Relaxed structures: CoRu2Sb

Biaxial strain was applied to CoRu2Sb in the (111) plane. Positive strain is tensile. The atoms and the rest of the lattice relaxed, so that the only stress is the imposed one.

CoRu2Sb (Fm-3m), spin-polarized, relaxed in PBEsol (VASP):
{"group": "Fm-3m", "cell": {"a": 6.1}, "sites": [["Co", "4a", 0, 0, 0], ["Ru", "8c", 0.25, 0.25, 0.25], ["Sb", "4b", 0, 0, 0.5]]}

CoRu2Sb (Fm-3m), spin-polarized, relaxed in rVV10 (our DFT code):
{"group": "Fm-3m", "cell": {"a": 6.224}, "sites": [["Co", "4a", 0, 0, 0], ["Ru", "8c", 0.25, 0.25, 0.25], ["Sb", "4b", 0, 0, 0.5]]}

CoRu2Sb (Fm-3m), spin-polarized, relaxed in r2SCAN+rVV10 (our DFT code):
{"group": "Fm-3m", "cell": {"a": 6.116}, "sites": [["Co", "4a", 0, 0, 0], ["Ru", "8c", 0.25, 0.25, 0.25], ["Sb", "4b", 0, 0, 0.5]]}

CoRu2Sb (Fm-3m), +1% biaxial strain in the (111) plane, spin-polarized, relaxed in PBEsol (VASP):
{"group": "R-3m", "cell": {"a": 4.357, "c": 10.48}, "sites": [["Co", "3a", 0, 0, 0], ["Ru", "6c", 0, 0, 0.2493], ["Sb", "3b", 0, 0, 0.5]]}

CoRu2Sb (Fm-3m), +1% biaxial strain in the (111) plane, spin-polarized, relaxed in rVV10 (our DFT code):
{"group": "R-3m", "cell": {"a": 4.445, "c": 10.696}, "sites": [["Co", "3a", 0, 0, 0], ["Ru", "6c", 0, 0, 0.2494], ["Sb", "3b", 0, 0, 0.5]]}

CoRu2Sb (Fm-3m), +1% biaxial strain in the (111) plane, spin-polarized, relaxed in r2SCAN+rVV10 (our DFT code):
{"group": "R-3m", "cell": {"a": 4.368, "c": 10.513}, "sites": [["Co", "3a", 0, 0, 0], ["Ru", "6c", 0, 0, 0.2493], ["Sb", "3b", 0, 0, 0.5]]}

CoRu2Sb (Fm-3m), +2% biaxial strain in the (111) plane, spin-polarized, relaxed in PBEsol (VASP):
{"group": "R-3m", "cell": {"a": 4.4, "c": 10.404}, "sites": [["Co", "3a", 0, 0, 0], ["Ru", "6c", 0, 0, 0.2487], ["Sb", "3b", 0, 0, 0.5]]}

CoRu2Sb (Fm-3m), +2% biaxial strain in the (111) plane, spin-polarized, relaxed in rVV10 (our DFT code):
{"group": "R-3m", "cell": {"a": 4.489, "c": 10.62}, "sites": [["Co", "3a", 0, 0, 0], ["Ru", "6c", 0, 0, 0.2488], ["Sb", "3b", 0, 0, 0.5]]}

CoRu2Sb (Fm-3m), +2% biaxial strain in the (111) plane, spin-polarized, relaxed in r2SCAN+rVV10 (our DFT code):
{"group": "R-3m", "cell": {"a": 4.411, "c": 10.44}, "sites": [["Co", "3a", 0, 0, 0], ["Ru", "6c", 0, 0, 0.2486], ["Sb", "3b", 0, 0, 0.5]]}

CoRu2Sb (Fm-3m), +3% biaxial strain in the (111) plane, spin-polarized, relaxed in PBEsol (VASP):
{"group": "R-3m", "cell": {"a": 4.443, "c": 10.336}, "sites": [["Co", "3a", 0, 0, 0], ["Ru", "6c", 0, 0, 0.2483], ["Sb", "3b", 0, 0, 0.5]]}

CoRu2Sb (Fm-3m), +3% biaxial strain in the (111) plane, spin-polarized, relaxed in rVV10 (our DFT code):
{"group": "R-3m", "cell": {"a": 4.533, "c": 10.552}, "sites": [["Co", "3a", 0, 0, 0], ["Ru", "6c", 0, 0, 0.2484], ["Sb", "3b", 0, 0, 0.5]]}

CoRu2Sb (Fm-3m), +3% biaxial strain in the (111) plane, spin-polarized, relaxed in r2SCAN+rVV10 (our DFT code):
{"group": "R-3m", "cell": {"a": 4.454, "c": 10.375}, "sites": [["Co", "3a", 0, 0, 0], ["Ru", "6c", 0, 0, 0.248], ["Sb", "3b", 0, 0, 0.5]]}

CoRu2Sb (Fm-3m), +3% biaxial strain in the (111) plane, other dimensions held, spin-polarized, relaxed in PBEsol (VASP):
{"group": "R-3m", "cell": {"a": 4.443, "c": 10.566}, "sites": [["Co", "3a", 0, 0, 0], ["Ru", "6c", 0, 0, 0.249], ["Sb", "3b", 0, 0, 0.5]]}

CoRu2Sb (Fm-3m), +3% biaxial strain in the (111) plane, other dimensions held, spin-polarized, relaxed in rVV10 (our DFT code):
{"group": "R-3m", "cell": {"a": 4.533, "c": 10.78}, "sites": [["Co", "3a", 0, 0, 0], ["Ru", "6c", 0, 0, 0.2491], ["Sb", "3b", 0, 0, 0.5]]}

CoRu2Sb (Fm-3m), +3% biaxial strain in the (111) plane, other dimensions held, spin-polarized, relaxed in r2SCAN+rVV10 (our DFT code):
{"group": "R-3m", "cell": {"a": 4.454, "c": 10.593}, "sites": [["Co", "3a", 0, 0, 0], ["Ru", "6c", 0, 0, 0.2488], ["Sb", "3b", 0, 0, 0.5]]}
